Relaxed structures: SrBi2S4

In SrBi2S4, one Bi atom in 8 was replaced by Sn, Sb or Pb. All runs used one cell of 28 atoms, in which the atoms and the lattice relaxed.

SrBi2S4 (R-3m), relaxed in rVV10:
{"group": "R-3m", "cell": {"a": 4.151, "c": 38.203}, "sites": [["Bi", "6c", 0, 0, 0.4293], ["S", "6c", 0, 0, 0.1328], ["S", "6c", 0, 0, 0.2873], ["Sr", "3a", 0, 0, 0]]}

Sn substituting for Bi in SrBi2S4 (R-3m), 1 in 8, spin-polarized, relaxed in r2SCAN+D3(BJ):
{"group": "R3m", "cell": {"a": 8.158, "c": 38.291}, "sites": [["Bi", "3a", 0, 0, 0.0721], ["Bi", "9b", 0.1667, 0.3334, 0.405], ["Bi", "9b", 0.1681, 0.3362, 0.2609], ["S", "3a", 0, 0, 0.2128], ["S", "3a", 0, 0, 0.3684], ["S", "3a", 0, 0, 0.6308], ["S", "3a", 0, 0, 0.7873], ["S", "9b", 0.0006, 0.5003, 0.2133], ["S", "9b", 0.0006, 0.5003, 0.3691], ["S", "9b", 0.001, 0.5005, 0.7874], ["S", "9b", 0.0102, 0.5051, 0.6299], ["Sn", "3a", 0, 0, 0.9308], ["Sr", "3a", 0, 0, 0.5], ["Sr", "9b", 0.001, 0.5005, 0.5004]]}

Sn substituting for Bi in SrBi2S4 (R-3m), 1 in 8, spin-polarized, relaxed in rVV10:
{"group": "R3m", "cell": {"a": 8.286, "c": 38.094}, "sites": [["Bi", "3a", 0, 0, 0.0709], ["Bi", "9b", 0, 0.5, 0.0704], ["Bi", "9b", 0.1674, 0.3348, 0.2623], ["S", "3a", 0, 0, 0.2128], ["S", "3a", 0, 0, 0.3661], ["S", "3a", 0, 0, 0.633], ["S", "3a", 0, 0, 0.787], ["S", "9b", 0.0003, 0.5002, 0.3669], ["S", "9b", 0.0004, 0.5002, 0.7872], ["S", "9b", 0.0052, 0.5026, 0.6324], ["S", "9b", 0.1671, 0.3341, 0.5465], ["Sn", "3a", 0, 0, 0.9315], ["Sr", "3a", 0, 0, 0.5002], ["Sr", "9b", 0.0009, 0.5004, 0.5003]]}

Sb substituting for Bi in SrBi2S4 (R-3m), 1 in 8, relaxed in r2SCAN+D3(BJ):
{"group": "R3m", "cell": {"a": 8.162, "c": 38.361}, "sites": [["Bi", "3a", 0, 0, 0.9278], ["Bi", "9b", 0.001, 0.5005, 0.9282], ["Bi", "9b", 0.0053, 0.5027, 0.0728], ["S", "3a", 0, 0, 0.2122], ["S", "3a", 0, 0, 0.3694], ["S", "3a", 0, 0, 0.6311], ["S", "3a", 0, 0, 0.7869], ["S", "9b", 0.1677, 0.3355, 0.9641], ["S", "9b", 0.1691, 0.3381, 0.5461], ["S", "9b", 0.1718, 0.3436, 0.1206], ["S", "9b", 0.1743, 0.3486, 0.7031], ["Sb", "3a", 0, 0, 0.0692], ["Sr", "3a", 0, 0, 0.5015], ["Sr", "9b", 0.1672, 0.3344, 0.8325]]}

Sb substituting for Bi in SrBi2S4 (R-3m), 1 in 8, relaxed in rVV10:
{"group": "R3m", "cell": {"a": 8.285, "c": 38.194}, "sites": [["Bi", "3a", 0, 0, 0.071], ["Bi", "9b", 0.1669, 0.3338, 0.404], ["Bi", "9b", 0.1686, 0.3372, 0.2619], ["S", "3a", 0, 0, 0.2131], ["S", "3a", 0, 0, 0.3667], ["S", "3a", 0, 0, 0.6327], ["S", "3a", 0, 0, 0.7876], ["S", "9b", 0.0014, 0.5007, 0.3672], ["S", "9b", 0.003, 0.5015, 0.7873], ["S", "9b", 0.0065, 0.5032, 0.2129], ["S", "9b", 0.0126, 0.5063, 0.6324], ["Sb", "3a", 0, 0, 0.9314], ["Sr", "3a", 0, 0, 0.499], ["Sr", "9b", 0.0009, 0.5004, 0.5006]]}

Pb substituting for Bi in SrBi2S4 (R-3m), 1 in 8, spin-polarized, relaxed in r2SCAN+D3(BJ):
{"group": "R3m", "cell": {"a": 8.182, "c": 38.196}, "sites": [["Bi", "3a", 0, 0, 0.5718], ["Bi", "9b", 0.0002, 0.5001, 0.428], ["Bi", "9b", 0.1668, 0.3336, 0.9047], ["Pb", "3a", 0, 0, 0.4308], ["S", "3a", 0, 0, 0.131], ["S", "3a", 0, 0, 0.2867], ["S", "3a", 0, 0, 0.7125], ["S", "3a", 0, 0, 0.8684], ["S", "9b", 0.0001, 0.5, 0.8688], ["S", "9b", 0.0005, 0.5002, 0.2869], ["S", "9b", 0.167, 0.3339, 0.046], ["S", "9b", 0.1719, 0.3439, 0.465], ["Sr", "3a", 0, 0, 0.0001], ["Sr", "9b", 0.0009, 0.5004, 0.0002]]}

Pb substituting for Bi in SrBi2S4 (R-3m), 1 in 8, spin-polarized, relaxed in rVV10:
{"group": "R3m", "cell": {"a": 8.311, "c": 38.006}, "sites": [["Bi", "3a", 0, 0, 0.0706], ["Bi", "9b", 0.0011, 0.5005, 0.9295], ["Bi", "9b", 0.1669, 0.3338, 0.4036], ["Pb", "3a", 0, 0, 0.9313], ["S", "3a", 0, 0, 0.2126], ["S", "3a", 0, 0, 0.3664], ["S", "3a", 0, 0, 0.6333], ["S", "3a", 0, 0, 0.7866], ["S", "9b", 0.0003, 0.5002, 0.3666], ["S", "9b", 0.0005, 0.5003, 0.2124], ["S", "9b", 0.0009, 0.5004, 0.7867], ["S", "9b", 0.173, 0.346, 0.9673], ["Sr", "3a", 0, 0, 0.5001], ["Sr", "9b", 0.0009, 0.5004, 0.5003]]}
